Relaxed structures from a DFT study of F on O's site next to a vacancy of Si in SiO2 (P3221)

They can include metastable forms, forms that only their symmetry keeps from distorting, and reference structures, such as a clean host or a free molecule. Many lattices were held, and may come from another functional. Learned potentials proposed many of the starting structures, and made any amorphous part.

A supercell with the defect (1 F, 47 O and 23 Si atoms, charge -3), relaxed in r2SCAN:
71
Lattice="0 -8.5203 -5.416 0 8.5203 -5.416 9.8384 0 -5.416" pbc="T T T"
O 6.311 -0.656 -13.749
O 8.73 3.357 -13.455
Si 9.729 4.31 -12.638
O 6.346 1.535 -12.374
Si 9.47 -4.373 -12.268
O 8.741 -2.937 -12.006
O 8.847 5.487 -11.998
O 3.209 -0.749 -11.426
O 8.099 -0.413 -11.268
O 5.616 3.715 -11.296
Si 6.314 2.267 -10.951
Si 8.669 6.621 -10.854
O 8.61 -5.129 -10.818
Si 8.585 -1.81 -10.831
Si 3.649 -2.152 -10.745
O 2.991 2.492 -10.211
O 7.734 2.511 -10.244
O 5.106 -1.952 -10.114
O 5.344 1.531 -9.874
O 7.654 -2.573 -9.674
O 7.663 6.027 -9.728
O 2.604 -2.63 -9.624
Si 8.826 -5.948 -9.484
O 0.521 1.984 -9.53
O 7.817 -7.19 -9.214
Si 4.011 1.945 -9.064
Si 6.256 6.459 -9.101
Si 6.234 -2.334 -8.997
Si 8.672 1.964 -9.012
Si 1.157 -2.332 -8.904
Si 6.467 -7.578 -8.449
O 8.179 0.576 -8.387
O 3.327 0.66 -8.375
O 5.707 -3.713 -8.287
O 0.594 -3.634 -8.225
O 5.769 5.279 -8.127
O 4.193 3.172 -8.027
O 6.297 -1.219 -7.861
O 1.418 -1.092 -7.878
O 8.736 3.108 -7.893
O 3.785 -5.418 -7.762
Si 2.352 0.039 -7.244
Si 7.07 0.11 -7.244
Si 4.858 4.357 -7.183
Si 4.73 -4.265 -7.133
O 6.067 1.196 -6.815
O 3.722 -3.123 -6.591
O 1.453 1.193 -6.58
O 3.685 5.252 -6.514
O 1.379 -7.441 -6.382
O 1.094 -4.845 -6.16
O 3.242 -0.596 -6.056
O 8.076 -0.567 -6.081
O 0.74 3.602 -6.034
F 5.734 3.86 -5.983
Si 1.489 -6.178 -5.364
Si 3.724 -1.993 -5.44
Si 1.318 2.246 -5.369
O 5.219 -1.866 -4.9
O 0.268 -1.816 -4.712
O 2.804 2.46 -4.719
O 0.251 6.831 -4.695
O 2.779 -2.39 -4.194
O 0.333 1.734 -4.212
O 5.237 1.579 -3.895
Si 1.285 -2.236 -3.58
Si 3.733 1.958 -3.488
O 0.965 -3.652 -2.878
O 3.113 0.603 -2.863
O 1.287 -1.154 -2.367
Si 2.237 -0.058 -1.685

A supercell with the defect (1 F, 47 O and 23 Si atoms, charge -3), relaxed in HSE06:
71
Lattice="0 -8.5203 -5.416 0 8.5203 -5.416 9.8384 0 -5.416" pbc="T T T"
O 6.319 -0.646 -13.76
O 8.741 3.373 -13.465
Si 9.74 4.31 -12.636
O 6.349 1.53 -12.372
Si 9.474 -4.375 -12.269
O 8.751 -2.941 -12.003
O 8.863 5.477 -11.98
O 3.215 -0.766 -11.438
O 8.098 -0.426 -11.275
O 5.616 3.708 -11.305
Si 6.307 2.263 -10.952
O 8.621 -5.128 -10.825
Si 8.578 -1.818 -10.833
Si 8.668 6.616 -10.849
Si 3.646 -2.16 -10.742
O 2.979 2.503 -10.201
O 7.718 2.508 -10.235
O 5.089 -1.945 -10.094
O 5.329 1.533 -9.882
O 7.633 -2.58 -9.694
O 7.647 6.029 -9.738
O 2.588 -2.635 -9.637
Si 8.828 -5.938 -9.488
O 0.514 1.985 -9.534
O 7.811 -7.167 -9.211
Si 4.005 1.957 -9.066
Si 6.252 6.467 -9.099
Si 6.229 -2.332 -8.997
Si 8.665 1.971 -9.01
Si 1.155 -2.33 -8.901
Si 6.468 -7.57 -8.45
O 8.181 0.587 -8.379
O 3.322 0.682 -8.365
O 5.706 -3.705 -8.282
O 0.599 -3.627 -8.214
O 5.774 5.297 -8.113
O 4.21 3.184 -8.04
O 6.317 -1.222 -7.865
O 1.433 -1.09 -7.886
O 8.737 3.118 -7.901
O 3.787 -5.408 -7.77
Si 2.358 0.039 -7.245
Si 7.081 0.105 -7.241
Si 4.871 4.359 -7.183
Si 4.733 -4.264 -7.134
O 6.075 1.176 -6.802
O 3.729 -3.127 -6.585
O 1.452 1.174 -6.565
O 3.701 5.239 -6.5
O 1.391 -7.454 -6.364
O 1.093 -4.862 -6.172
O 3.253 -0.602 -6.07
O 8.089 -0.576 -6.088
O 0.749 3.585 -6.047
F 5.748 3.843 -5.999
Si 1.485 -6.183 -5.362
Si 3.718 -1.996 -5.442
Si 1.315 2.236 -5.367
O 5.202 -1.868 -4.882
O 0.246 -1.82 -4.694
O 2.795 2.45 -4.711
O 0.235 6.832 -4.675
O 2.759 -2.385 -4.21
O 0.32 1.741 -4.218
O 5.234 1.583 -3.887
Si 1.277 -2.229 -3.579
Si 3.732 1.962 -3.484
O 0.974 -3.638 -2.863
O 3.119 0.614 -2.848
O 1.294 -1.141 -2.377
Si 2.245 -0.06 -1.682

A supercell with the defect (1 F, 47 O and 23 Si atoms, charge -3), relaxed in PBEsol:
71
Lattice="0 -8.5203 -5.416 0 8.5203 -5.416 9.8384 0 -5.416" pbc="T T T"
O 6.317 -0.666 -13.726
O 8.713 3.341 -13.432
Si 9.721 4.317 -12.636
O 6.345 1.55 -12.383
Si 9.47 -4.366 -12.263
O 8.731 -2.919 -12.023
O 8.833 5.515 -12.022
O 3.211 -0.729 -11.412
O 8.085 -0.384 -11.261
O 5.62 3.729 -11.275
Si 6.324 2.27 -10.947
Si 8.66 6.639 -10.856
O 8.616 -5.11 -10.81
Si 8.584 -1.791 -10.834
Si 3.647 -2.146 -10.74
O 3.015 2.483 -10.225
O 7.755 2.528 -10.249
O 5.121 -1.949 -10.129
O 5.366 1.51 -9.867
O 7.676 -2.577 -9.661
O 7.678 6.008 -9.717
O 2.609 -2.63 -9.604
Si 8.838 -5.946 -9.478
O 0.539 1.981 -9.515
O 7.832 -7.207 -9.23
Si 4.023 1.927 -9.057
Si 6.262 6.45 -9.096
Si 6.239 -2.344 -8.997
Si 8.676 1.953 -9.006
Si 1.145 -2.332 -8.902
Si 6.475 -7.582 -8.455
O 8.182 0.548 -8.397
O 3.325 0.626 -8.392
O 5.713 -3.742 -8.304
O 0.579 -3.651 -8.238
O 5.771 5.261 -8.124
O 4.162 3.164 -8.016
O 1.387 -1.098 -7.852
O 8.728 3.09 -7.871
O 6.277 -1.24 -7.839
O 3.781 -5.438 -7.746
Si 7.045 0.118 -7.256
Si 2.342 0.039 -7.242
Si 4.845 4.349 -7.172
Si 4.734 -4.271 -7.13
O 6.025 1.223 -6.88
O 3.717 -3.116 -6.607
O 1.443 1.218 -6.601
O 3.662 5.257 -6.519
O 1.36 -7.425 -6.402
O 1.111 -4.817 -6.153
O 8.041 -0.538 -6.058
O 3.234 -0.578 -6.035
O 0.733 3.63 -6.01
F 5.719 3.847 -5.961
Si 1.498 -6.168 -5.365
Si 3.727 -1.991 -5.44
Si 1.319 2.258 -5.366
O 5.235 -1.859 -4.911
O 0.287 -1.796 -4.734
O 2.817 2.477 -4.729
O 0.256 6.855 -4.705
O 2.796 -2.404 -4.178
O 0.349 1.72 -4.199
O 5.246 1.569 -3.924
Si 1.286 -2.24 -3.585
Si 3.739 1.95 -3.493
O 0.96 -3.672 -2.898
O 3.113 0.58 -2.885
O 1.272 -1.169 -2.351
Si 2.23 -0.057 -1.687

A supercell with the defect (1 F, 47 O and 23 Si atoms, charge -3), relaxed in RPBE:
71
Lattice="0 -8.5203 -5.416 0 8.5203 -5.416 9.8384 0 -5.416" pbc="T T T"
Si 6.462 0.882 -13.824
O 6.248 -0.724 -13.654
O 8.696 3.3 -13.405
Si 9.705 4.309 -12.641
Si 9.45 -4.385 -12.257
O 6.289 1.515 -12.344
O 8.699 -2.945 -12.025
O 8.801 5.504 -12.026
O 3.202 -0.678 -11.403
O 8.174 -0.356 -11.36
O 5.634 3.766 -11.302
Si 8.62 -1.762 -10.872
Si 6.316 2.301 -10.939
Si 8.68 6.644 -10.859
O 8.57 -5.166 -10.782
Si 3.665 -2.102 -10.749
O 7.771 2.551 -10.276
O 5.154 -1.882 -10.163
O 3 2.474 -10.233
O 5.375 1.561 -9.822
O 7.708 -2.493 -9.656
O 7.704 6.036 -9.692
O 2.654 -2.622 -9.593
Si 8.818 -6.008 -9.451
O 0.532 1.928 -9.503
O 7.847 -7.3 -9.162
Si 6.26 6.418 -9.087
Si 6.254 -2.299 -9.009
Si 3.994 1.928 -9.044
Si 8.681 1.957 -9.025
Si 1.167 -2.346 -8.907
O 5.726 -3.722 -8.35
O 8.175 0.541 -8.437
O 3.329 0.593 -8.399
O 0.592 -3.673 -8.255
O 5.787 5.164 -8.174
O 4.08 3.145 -7.961
O 8.701 3.082 -7.871
O 3.785 -5.42 -7.776
O 6.255 -1.217 -7.821
O 1.369 -1.113 -7.839
Si 4.743 -4.246 -7.168
Si 2.328 0.032 -7.237
Si 7.061 0.135 -7.248
Si 4.823 4.339 -7.169
O 6.065 1.249 -6.832
O 3.717 -3.09 -6.642
O 1.425 1.23 -6.625
O 3.669 5.317 -6.551
O 1.32 -7.411 -6.44
O 1.088 -4.805 -6.12
O 8.092 -0.52 -6.071
O 3.225 -0.561 -6.01
O 0.752 3.659 -6.01
F 5.681 3.856 -5.928
Si 1.471 -6.182 -5.361
Si 3.737 -1.987 -5.444
Si 1.333 2.272 -5.381
O 5.256 -1.858 -4.924
O 0.337 -1.782 -4.785
O 2.849 2.486 -4.769
O 0.295 6.845 -4.732
O 2.824 -2.439 -4.173
O 0.371 1.733 -4.197
O 5.269 1.543 -3.922
Si 1.298 -2.252 -3.605
Si 3.756 1.95 -3.517
O 0.929 -3.685 -2.93
O 3.102 0.585 -2.911
O 1.271 -1.18 -2.362
Si 2.216 -0.044 -1.705
